Relaxed structures from a DFT study of these cases:
- perovskite CaTiO3 with 1 Ti vacancy and 2 O vacancies in 8 formula units; lowest arrangement found, stress-free
- rock-salt CaO; stress-free

They can include metastable forms, forms that only their symmetry keeps from distorting, and reference structures, such as a clean host or a free molecule. Many lattices were held, and may come from another functional. Learned potentials proposed many of the starting structures, and made any amorphous part.

A crystal, started in the perovskite structure (8 Ca, 22 O and 7 Ti atoms), loosely relaxed in PBEsol with the lattice free:
37
Lattice="7.5809 -0.0099 -0.0134 -0.0099 7.7053 0.0785 -0.0134 0.079 7.6336" pbc="T T T"
Ca 0.261 3.567 0.112
O 1.735 6.453 0.076
O 2.301 4.017 1.444
O 5.279 3.912 1.633
Ti 1.944 5.663 1.824
O 3.797 6.308 1.802
Ti 5.534 1.888 1.935
O 0.001 5.326 1.902
Ti 5.704 5.67 1.907
O 6.624 0.405 2
O 3.909 1.388 2.28
Ca 3.462 3.507 3.404
O 6.006 2.473 3.745
O 1.998 5.747 3.748
O 5.578 5.752 3.78
O 1.464 2.488 3.892
Ca 3.819 7.357 3.863
Ca 0.069 0.508 3.993
Ca 0.007 4.22 4.115
O 2.193 0.24 5.305
O 5.401 0.287 5.377
O 3.787 2.584 5.482
Ti 5.666 2.091 5.618
O -0.009 6.399 5.568
Ti 1.944 2.069 5.666
Ti 1.868 6.006 5.825
O 7.514 1.879 5.905
Ti 5.712 5.938 5.863
O 3.778 5.842 5.961
O 6.04 4.14 6.079
O 1.592 4.194 6.056
Ca 3.814 3.852 7.398
Ca 7.518 0.232 7.52
O 1.922 1.864 7.517
Ca 3.702 0.19 7.582
O 5.456 1.934 7.631
O 5.771 6.406 7.679

A crystal, started in the perovskite structure (8 Ca, 22 O and 7 Ti atoms), loosely relaxed in PBEsol with the lattice free:
37
Lattice="7.5683 0.0303 0.0623 0.0304 7.7099 0.0139 0.0616 0.0141 7.5792" pbc="T T T"
Ca 4.107 0.028 0.126
Ca 0.257 4.036 0.07
O 1.52 6.011 0.09
O 5.961 5.369 0.168
O 0.117 2.151 1.489
O 2.259 3.846 1.625
O 6.108 7.692 1.633
O 3.858 6.042 1.702
O 3.976 1.573 1.937
Ti 2.037 2.022 1.863
Ti 1.922 5.887 1.948
Ti 5.815 5.772 1.993
O 1.675 0.021 2.213
Ti 5.844 1.864 2.183
O 5.521 3.781 2.275
O 0.088 5.426 2.373
Ca 3.692 7.659 3.729
O 2.163 2.204 3.822
O 6.049 1.59 3.862
Ca 3.796 3.952 3.871
O 2.366 5.699 3.868
O 5.483 6.169 3.884
Ca 7.517 7.501 3.995
Ca 7.159 3.697 4.207
O 1.734 0.077 5.426
O 0.101 5.511 5.445
O 5.312 4.008 5.555
Ti 1.849 2.056 5.743
Ti 2.015 5.871 5.728
Ti 5.752 5.86 5.813
O 2.348 3.901 5.969
O 0.173 2.321 6.054
O 3.818 6.127 6.188
O 5.99 7.643 6.244
Ca 0.198 0.234 7.509
O 2.447 1.636 7.501
Ca 4.016 4.132 7.57

A crystal, started in the perovskite structure (8 Ca, 22 O and 7 Ti atoms), loosely relaxed in PBEsol with the lattice free:
37
Lattice="7.7225 -0.0047 -0.0185 -0.0047 7.5986 0.0804 -0.0185 0.08 7.5627" pbc="T T T"
O 6.021 6.159 0.112
Ca 3.914 3.866 0.185
Ca 3.97 7.371 0.391
Ca 0.269 7.218 0.617
O 7.67 1.719 1.51
O 6.085 3.873 1.577
O 2.25 0.151 1.842
Ti 1.955 1.858 1.85
O 3.942 5.465 1.834
Ti 5.805 1.975 1.905
O 3.735 2.439 2.058
Ti 5.772 5.705 2.057
O 5.457 0.142 2.221
O 7.614 6.015 2.47
O 1.452 2.188 3.624
O 5.936 2.378 3.746
Ca 3.908 3.863 3.81
Ca 3.885 0.054 3.906
Ca 7.604 0.201 3.857
Ca 7.597 4.045 3.887
O 5.489 5.467 3.945
O 1.99 4.129 5.152
O 5.776 0.179 5.279
O 3.736 2.008 5.272
O 1.748 0.171 5.451
O 7.661 5.795 5.481
Ti 1.888 2.071 5.59
Ti 5.726 1.998 5.749
O 7.615 2.227 5.819
Ti 5.77 5.845 5.81
Ti 1.859 5.804 5.92
O 3.767 6.081 5.977
O 5.608 3.976 6.107
O 5.294 1.779 7.55
O 2.016 2.466 7.48
Ca 7.638 3.794 7.509
O 1.605 5.477 7.608

A crystal, started in the perovskite structure (8 Ca, 22 O and 7 Ti atoms), relaxed in PBEsol with the lattice free:
37
Lattice="7.5936 -0.0134 -0.0115 -0.0135 7.678 0.0132 -0.0115 0.0132 7.568" pbc="T T T"
Ca 3.539 3.963 0.151
O 7.484 6.01 1.497
O 7.38 1.647 1.609
Ti 5.489 1.993 1.617
O 1.489 3.91 1.562
O 5.164 0.069 1.655
Ti 1.748 1.981 1.829
Ti 1.828 5.809 1.817
Ti 5.58 5.856 1.817
O 1.914 0.086 2.131
O 3.617 2.24 2.25
O 5.831 3.822 2.16
O 3.691 5.483 2.238
Ca 3.724 7.588 3.555
Ca 0.095 0.033 3.716
Ca 7.496 4.082 3.708
O 5.983 6.132 3.679
O 1.197 2.195 3.837
O 1.507 5.727 3.767
Ca 4.002 3.867 3.962
O 3.735 1.657 5.061
O 5.864 3.996 5.273
O 3.825 6.092 5.32
O 1.581 0.101 5.486
Ti 2.081 1.948 5.489
Ti 5.729 5.849 5.592
Ti 1.879 5.788 5.651
O 2.249 3.89 5.751
O 6.122 7.646 5.908
O 0.105 5.585 6.103
Ca 4.093 0.185 7.041
Ca 0.198 7.666 7.438
O 1.978 1.812 7.486
O 5.191 2.339 7.525
O 5.298 5.506 7.548
Ca 7.138 3.925 7.55
O 2.293 6.13 7.568

A crystal, started in the perovskite structure (8 Ca, 22 O and 7 Ti atoms), relaxed in r2SCAN+rVV10 with the lattice free:
37
Lattice="7.5915 -0.0087 -0.0012 -0.0088 7.6867 0.0137 -0.0012 0.0137 7.5781" pbc="T T T"
Ca 3.555 3.971 0.135
O 7.493 6.029 1.516
O 7.389 1.651 1.634
Ti 5.497 2 1.628
O 1.502 3.911 1.565
O 5.182 0.072 1.671
Ti 1.759 1.989 1.842
Ti 1.846 5.831 1.82
Ti 5.596 5.861 1.827
O 1.933 0.086 2.144
O 5.839 3.832 2.158
O 3.699 5.495 2.238
O 3.629 2.244 2.26
Ca 3.75 7.605 3.584
Ca 0.077 0.038 3.716
Ca 7.505 4.084 3.718
O 5.979 6.124 3.691
O 1.211 2.196 3.841
O 1.518 5.724 3.776
Ca 3.996 3.884 3.97
O 3.738 1.681 5.089
O 5.866 3.996 5.298
O 3.826 6.078 5.337
O 1.589 0.102 5.488
Ti 2.08 1.955 5.505
Ti 5.739 5.854 5.614
Ti 1.881 5.805 5.654
O 2.211 3.892 5.777
O 6.113 7.669 5.883
O 0.106 5.61 6.111
Ca 4.082 0.189 7.072
Ca 0.184 7.685 7.447
O 1.99 1.803 7.503
O 5.221 2.331 7.544
Ca 7.18 3.917 7.552
O 5.317 5.531 7.563
O 2.301 6.14 7.58

A crystal, started in the perovskite structure (8 Ca, 22 O and 7 Ti atoms), relaxed in LDA with the lattice free:
37
Lattice="7.5124 -0.0114 -0.0148 -0.0115 7.5995 0.0155 -0.0148 0.0155 7.4819" pbc="T T T"
Ca 3.488 3.917 0.164
O 1.453 3.871 1.525
O 7.4 5.963 1.469
O 5.088 0.067 1.636
O 7.297 1.617 1.58
Ti 5.422 1.967 1.6
Ti 1.722 1.97 1.825
Ti 1.804 5.755 1.802
Ti 5.519 5.787 1.795
O 1.896 0.088 2.107
O 5.776 3.786 2.13
O 3.576 2.233 2.234
O 3.647 5.41 2.222
Ca 3.686 7.511 3.518
O 5.925 6.062 3.639
Ca 0.084 0.037 3.666
Ca 7.418 4.046 3.665
O 1.476 5.675 3.721
O 1.179 2.178 3.78
Ca 3.976 3.828 3.935
O 3.708 1.642 5
O 5.822 3.944 5.226
O 3.787 6.029 5.25
O 1.565 0.102 5.405
Ti 2.062 1.935 5.43
Ti 5.682 5.795 5.539
Ti 1.868 5.741 5.593
O 2.228 3.854 5.679
O 6.066 7.584 5.835
O 0.103 5.537 6.058
Ca 4.046 0.188 6.956
O 1.964 1.791 7.394
O 5.115 2.318 7.431
Ca 0.213 7.6 7.354
Ca 7.042 3.869 7.452
O 5.223 5.448 7.454
O 2.284 6.089 7.478
